Relaxed surfaces of SiS2 (I-42d)

Miller indices refer to the conventional cell with roughly a = 5.4 Å, c = 8.7 Å. A slab's termination, or an adsorbate's site, needn't be the most stable one. Unless it was free, the lattice is the bulk crystal's, which may come from another functional.

A (310) slab (48 S and 24 Si atoms), relaxed in r2SCAN+rVV10 with the first 30 atoms held:
72
Lattice="9.6766 0 0 -1.8176 15.5701 0 0 0 24.0863" pbc="T T F"
Si 1.754 1.557 10.315
S -0.512 6.364 10.272
Si 5.683 9.342 10.315
S 3.417 14.149 10.272
S 6.966 2.589 10.359
S 1.219 10.374 10.359
S 3.748 1.771 11.049
S 7.678 9.556 11.049
Si 0.422 4.671 11.179
Si 4.352 12.456 11.179
S 5.791 5.625 11.31
S 0.044 13.41 11.31
S 0.608 0.914 12
Si 6.803 3.893 12.043
S 4.537 8.699 12
Si 1.056 11.678 12.043
S 2.339 4.925 12.087
S 6.269 12.71 12.087
S 8.798 4.107 12.776
S 3.051 11.892 12.776
Si 5.472 7.007 12.907
Si -0.275 14.792 12.907
S 6.911 0.175 13.038
S 1.164 7.96 13.038
S 5.657 3.25 13.727
S -0.09 11.035 13.727
Si 2.176 6.228 13.771
S 7.389 7.26 13.814
Si 6.105 14.013 13.771
S 1.642 15.045 13.814
S 6.064 14.252 7.112
S 2.158 6.358 7.2
S 1.352 12.802 7.352
S 5.576 0.86 7.915
S -0.149 8.63 7.903
S 4.075 3.607 8.05
Si -0.487 12.935 7.979
S 5.245 5.313 8.153
S 7.822 11.382 8.336
S 1.695 0.51 8.441
S 5.571 8.24 8.429
Si 7.79 14.758 8.389
Si 3.842 6.879 8.476
Si 4.893 14.889 8.837
Si 0.984 7.103 8.862
Si 5.053 2.269 9.42
Si -0.679 9.995 9.435
S 0.731 3.309 9.604
S 4.641 11.08 9.598
S 6.589 15.266 10.046
S 2.642 7.525 10.088
S 2.468 2.699 14.04
S 6.455 10.479 14.001
S 4.188 6.454 14.488
S -1.551 14.201 14.484
Si 6.488 1.5 14.648
Si 0.781 9.303 14.67
Si 7.104 8.885 15.224
Si 3.169 1.119 15.252
S 1.36 5.563 15.646
Si 5.221 11.055 15.61
S 8.306 1.377 15.74
Si 1.347 3.366 15.701
S 5.288 13.263 15.653
S 3.126 11.262 15.93
S 2.432 9.316 16.05
Si 8.729 3.399 16.116
S 5.085 1.108 16.18
S -0.673 8.895 16.175
S 7.522 4.79 16.749
S 5.805 9.396 16.886
S 1.963 1.668 16.976

A (112) slab (40 S and 20 Si atoms), relaxed in r2SCAN+rVV10 with the first 24 atoms held:
60
Lattice="7.7265 0 0 0 11.6511 0 0 0 28.1778" pbc="T T F"
S 2.029 2.612 12.643
S 7.629 5.524 12.643
S 2.029 8.437 12.643
S 7.629 11.35 12.643
S 5.698 2.741 12.789
S 3.961 5.654 12.789
S 5.698 8.566 12.789
S 3.961 11.479 12.789
Si 3.863 1.86 13.439
Si 5.795 4.773 13.439
Si 3.863 7.686 13.439
Si 5.795 10.599 13.439
S 3.766 2.261 15.535
S 5.892 5.174 15.535
S 3.766 8.086 15.535
S 5.892 10.999 15.535
S 0.097 2.39 15.68
S 1.834 5.303 15.68
S 0.097 8.216 15.68
S 1.834 11.128 15.68
Si 1.932 1.51 16.33
Si 0 4.422 16.33
Si 1.932 7.335 16.33
Si 0 10.248 16.33
S 2.033 2.572 6.43
S 5.624 2.271 6.772
Si 5.584 4.291 6.805
S 7.279 5.489 6.798
S 4.028 5.603 7.142
S 5.957 8.726 7.164
S 3.611 11.271 7.151
Si 3.498 1.817 7.517
Si 5.789 6.71 7.859
Si 4.78 10.075 8.44
S 3.795 8.431 9.452
S 3.77 2.592 9.565
S 5.835 11.512 9.622
S 1.673 0.171 9.89
S 0.098 3.165 9.861
S 1.88 6.027 9.894
S 5.931 6.134 9.924
S 0.168 8.887 9.895
Si 1.914 2.201 10.526
Si 0.03 5.192 10.537
Si 1.993 8.073 10.556
Si 7.638 10.878 10.574
S 3.951 10.832 18.061
S 1.976 1.939 18.441
S 7.454 4.845 18.412
S 7.577 10.694 18.415
S 5.507 2.322 18.479
S 2.286 7.408 18.465
Si 5.322 4.46 18.699
Si 4.232 6.517 18.734
S 5.852 7.958 18.854
Si 3.836 1.088 19.026
Si 5.616 10.068 19.088
S 4.45 5.234 20.487
S 5.611 11.066 21.028
S 3.839 0.52 21.095
